Relaxed structures: I4/mcm Ta2B(101) on Fm-3m VH2(111)

4 cells of Ta2B(101) on 12 of VH2(111), with [010] along [10-1]; the film is strained by +2.5% and +1.8% in the plane and −1.0% along its normal. The learned potential PET-MAD placed the film on the substrate, for up to three pairs of terminations. DFT then relaxed up to 6 Å on each side of the interface, with the rest of the substrate held and the rest of the film rigid, and the same atoms of each slab alone.

The interface (28 B, 96 H, 56 Ta and 48 V atoms), relaxed in r2SCAN+rVV10:
228
Lattice="-5.9139 0 0 0 -15.3647 0 0 0 34.56" pbc="T T F"
H -2.957 -13.668 6.562
H 0 -13.668 6.562
H -4.435 -11.107 6.562
H -1.478 -11.107 6.562
H -2.957 -8.546 6.562
H 0 -8.546 6.562
H -4.435 -5.985 6.562
H -1.478 -5.985 6.562
H -2.957 -3.424 6.562
H 0 -3.424 6.562
H -4.435 -0.864 6.562
H -1.478 -0.864 6.562
V -4.434 -12.812 7.33
V -1.477 -12.812 7.33
V -5.913 -10.252 7.33
V -2.956 -10.252 7.33
V -4.434 -7.691 7.33
V -1.477 -7.691 7.33
V -5.913 -5.13 7.33
V -2.956 -5.13 7.33
V -4.434 -2.569 7.33
V -1.477 -2.569 7.33
V -5.913 -0.009 7.33
V -2.956 -0.009 7.33
H -4.437 -14.52 7.856
H -1.48 -14.52 7.856
H -2.958 -11.959 7.856
H -0.001 -11.959 7.856
H -4.437 -9.398 7.856
H -1.48 -9.398 7.856
H -2.958 -6.837 7.856
H -0.001 -6.837 7.856
H -4.437 -4.276 7.856
H -1.48 -4.276 7.856
H -2.958 -1.716 7.856
H -0.001 -1.716 7.856
H -4.437 -12.806 9.07
H -1.48 -12.806 9.07
H -2.959 -10.246 9.07
H -0.002 -10.246 9.07
H -4.437 -7.685 9.07
H -1.48 -7.685 9.07
H -2.959 -5.124 9.07
H -0.002 -5.124 9.07
H -4.437 -2.563 9.07
H -1.48 -2.563 9.07
H -2.959 -0.002 9.07
H -0.002 -0.002 9.07
V -4.438 -14.512 9.678
V -1.481 -14.512 9.678
V -2.959 -11.951 9.678
V -0.003 -11.951 9.678
V -4.438 -9.391 9.678
V -1.481 -9.391 9.678
V -2.959 -6.83 9.678
V -0.003 -6.83 9.678
V -4.438 -4.269 9.678
V -1.481 -4.269 9.678
V -2.959 -1.708 9.678
V -0.003 -1.708 9.678
H -2.959 -13.66 10.269
H -0.003 -13.66 10.269
H -4.438 -11.099 10.269
H -1.481 -11.099 10.269
H -2.959 -8.539 10.269
H -0.003 -8.539 10.269
H -4.438 -5.978 10.269
H -1.481 -5.978 10.269
H -2.959 -3.417 10.269
H -0.003 -3.417 10.269
H -4.438 -0.856 10.269
H -1.481 -0.856 10.269
H -1.489 -14.552 11.483
H -4.454 -14.525 11.476
H -2.948 -11.935 11.478
H -0.007 -11.942 11.488
H -4.422 -9.373 11.502
H -1.47 -9.383 11.49
H -2.941 -6.867 11.481
H -5.903 -6.821 11.47
H -4.436 -4.249 11.471
H -1.479 -4.246 11.476
H -2.969 -1.684 11.485
H -0.019 -1.691 11.479
V -2.951 -13.676 12.039
V -4.417 -5.992 12.049
V -1.466 -5.98 12.04
V -0.037 -13.691 12.053
V -4.42 -11.062 12.094
V -1.485 -11.082 12.103
V -2.951 -8.571 12.126
V -5.891 -8.504 12.076
V -2.961 -3.369 12.061
V -0.005 -3.378 12.056
V -4.459 -0.857 12.069
V -1.489 -0.876 12.115
H -4.44 -12.809 12.474
H -1.48 -7.705 12.647
H -5.887 -5.106 12.577
H -2.95 -5.107 12.567
H -1.508 -12.814 12.692
H -5.909 -10.188 12.713
H -4.418 -7.694 12.703
H -4.445 -2.539 12.697
H -2.977 -0.009 12.678
H -0.019 -0.027 12.729
H -2.941 -10.243 12.821
H -1.493 -2.558 12.752
H -0.131 -13.694 13.849
H -1.322 -5.972 13.778
H -2.978 -13.789 13.874
H -4.476 -11.035 13.946
H -5.819 -8.322 13.916
H -4.335 -6.116 13.87
H -2.996 -3.47 13.883
H -0.082 -3.438 13.903
H -1.312 -11.156 14.029
H -4.409 -0.846 13.971
H -1.583 -0.834 14.014
H -3.013 -8.501 14.055
V -4.552 -12.831 14.216
V -2.788 -5.253 14.346
V -1.452 -7.581 14.444
V -5.78 -5.152 14.352
V -4.524 -2.625 14.512
V -5.897 -15.331 14.58
V -1.568 -12.857 14.554
V -1.603 -2.66 14.641
V -2.804 -10.323 14.734
H -3.101 -12.072 14.912
H -1.22 -9.395 14.893
H -4.334 -4.33 14.942
H -0.066 -1.763 15.048
H -4.49 -14.368 15.064
V -4.506 -7.584 15.053
H -1.338 -4.484 15.222
V -2.955 -15.263 15.306
V -5.784 -10.892 15.345
H -0.153 -6.662 15.274
H -3.118 -1.789 15.307
H -1.336 -14.415 15.43
H -4.381 -9.516 15.37
H -5.491 -12.597 15.755
H -2.584 -6.399 15.758
Ta -3.723 -12.699 16.641
Ta -3.928 -5.024 16.64
B -1.777 -11.27 16.716
Ta -0.927 -8.884 16.704
Ta -0.81 -1.292 16.724
B -4.742 -15.126 16.914
Ta -0.834 -5.825 16.975
Ta -0.719 -13.535 17.11
Ta -3.735 -9.623 17.209
B -4.809 -7.321 17.193
B -1.825 -3.367 17.192
Ta -3.721 -1.981 17.172
Ta -2.781 -14.999 18.406
Ta -5.777 -11.111 18.372
Ta -2.764 -7.301 18.425
Ta -5.73 -3.533 18.445
B -4.83 -5.948 18.612
B -1.828 -2.036 18.707
B -4.755 -13.358 18.803
B -1.829 -9.52 18.871
Ta -2.759 -11.881 19.002
Ta -5.775 -8.088 19.139
Ta -2.85 -4.263 19.064
Ta -5.744 -0.365 19.053
Ta -0.831 -13.412 20.248
Ta -0.824 -5.739 20.247
Ta -3.797 -9.602 20.276
Ta -3.772 -1.887 20.262
B -4.763 -11.946 20.465
B -1.845 -8.095 20.53
B -4.785 -4.131 20.637
B -1.819 -0.329 20.583
Ta -3.776 -14.169 20.879
Ta -0.81 -10.349 20.897
Ta -3.791 -6.479 20.869
Ta -0.834 -2.637 20.878
Ta -2.8 -11.834 22.099
Ta -5.758 -7.993 22.099
Ta -2.8 -4.152 22.099
Ta -5.758 -0.311 22.099
B -1.807 -14.127 22.41
B -4.764 -10.285 22.41
B -1.807 -6.444 22.41
B -4.764 -2.603 22.41
Ta -5.757 -12.581 22.723
Ta -2.8 -8.739 22.723
Ta -5.757 -4.898 22.723
Ta -2.8 -1.057 22.723
Ta -3.805 -14.117 23.949
Ta -0.848 -10.276 23.949
Ta -3.805 -6.434 23.949
Ta -0.848 -2.593 23.949
B -1.827 -12.671 24.135
B -4.784 -8.83 24.135
B -1.827 -4.989 24.135
B -4.784 -1.148 24.135
Ta -0.791 -14.876 24.575
Ta -3.748 -11.035 24.575
Ta -0.791 -7.194 24.575
Ta -3.748 -3.353 24.575
Ta -5.838 -12.458 25.748
Ta -2.881 -8.617 25.748
Ta -5.838 -4.776 25.748
Ta -2.881 -0.934 25.748
B -4.793 -14.624 26.198
B -1.836 -10.783 26.198
B -4.793 -6.941 26.198
B -1.836 -3.1 26.198
Ta -2.753 -13.234 26.419
Ta -5.71 -9.393 26.419
Ta -2.753 -5.551 26.419
Ta -5.71 -1.71 26.419
Ta -0.775 -14.814 27.62
Ta -3.731 -10.973 27.62
Ta -0.775 -7.132 27.62
Ta -3.731 -3.291 27.62
B -4.827 -13.387 27.669
B -1.87 -9.546 27.669
B -4.827 -5.705 27.669
B -1.87 -1.863 27.669
Ta -0.801 -11.687 28.116
Ta -3.758 -7.845 28.116
Ta -0.801 -4.004 28.116
Ta -3.758 -0.163 28.116

The strained slab of I4/mcm Ta2B(101) alone (28 B and 56 Ta atoms), relaxed in r2SCAN+rVV10:
84
Lattice="-5.9139 0 0 0 -15.3647 0 0 0 25.6" pbc="T T F"
Ta -3.747 -12.772 7.087
Ta -0.79 -8.931 7.087
Ta -3.747 -5.09 7.087
Ta -0.79 -1.249 7.087
B -4.733 -14.886 7.55
B -1.776 -11.044 7.55
B -1.776 -3.362 7.55
Ta -0.718 -13.531 7.634
Ta -3.675 -9.69 7.634
B -4.733 -7.203 7.55
Ta -0.719 -5.848 7.634
Ta -3.675 -2.007 7.634
Ta -2.695 -15.079 8.781
Ta -5.652 -11.238 8.781
Ta -2.695 -7.396 8.781
Ta -5.652 -3.555 8.781
B -4.715 -13.668 9.042
B -1.758 -9.826 9.042
B -4.715 -5.985 9.042
B -1.758 -2.144 9.043
Ta -2.79 -12.005 9.446
Ta -5.747 -8.164 9.446
Ta -2.79 -4.323 9.446
Ta -5.747 -0.482 9.446
Ta -0.748 -13.468 10.634
Ta -3.705 -9.627 10.634
Ta -0.748 -5.785 10.634
Ta -3.705 -1.944 10.634
B -4.723 -11.874 11.022
B -1.766 -8.032 11.022
B -4.723 -4.191 11.022
B -1.766 -0.35 11.022
Ta -3.735 -14.216 11.265
Ta -0.778 -10.375 11.265
Ta -3.735 -6.534 11.265
Ta -0.778 -2.693 11.265
Ta -2.735 -11.896 12.49
Ta -5.692 -8.055 12.49
Ta -2.735 -4.214 12.49
Ta -5.692 -0.372 12.49
B -1.742 -14.188 12.801
B -4.698 -10.347 12.801
B -1.742 -6.506 12.801
B -4.698 -2.665 12.801
Ta -5.692 -12.642 13.114
Ta -2.735 -8.801 13.114
Ta -5.692 -4.96 13.114
Ta -2.735 -1.119 13.114
Ta -3.739 -14.179 14.34
Ta -0.783 -10.337 14.34
Ta -3.739 -6.496 14.34
Ta -0.783 -2.655 14.34
B -1.762 -12.733 14.526
B -4.719 -8.892 14.526
B -1.762 -5.051 14.526
B -4.719 -1.209 14.526
Ta -0.726 -14.938 14.966
Ta -3.683 -11.097 14.966
Ta -0.726 -7.256 14.966
Ta -3.683 -3.415 14.966
Ta -5.773 -12.52 16.139
Ta -2.816 -8.679 16.139
Ta -5.773 -4.837 16.139
Ta -2.816 -0.996 16.139
B -4.728 -14.686 16.59
B -1.771 -10.844 16.59
B -4.728 -7.003 16.59
B -1.771 -3.162 16.59
Ta -2.687 -13.296 16.81
Ta -5.644 -9.454 16.81
Ta -2.687 -5.613 16.81
Ta -5.644 -1.772 16.81
Ta -0.709 -14.876 18.011
Ta -3.666 -11.035 18.011
Ta -0.709 -7.194 18.011
Ta -3.666 -3.353 18.011
B -4.761 -13.449 18.061
B -1.804 -9.608 18.061
B -4.761 -5.766 18.061
B -1.804 -1.925 18.061
Ta -0.735 -11.748 18.507
Ta -3.692 -7.907 18.507
Ta -0.735 -4.066 18.507
Ta -3.692 -0.225 18.507
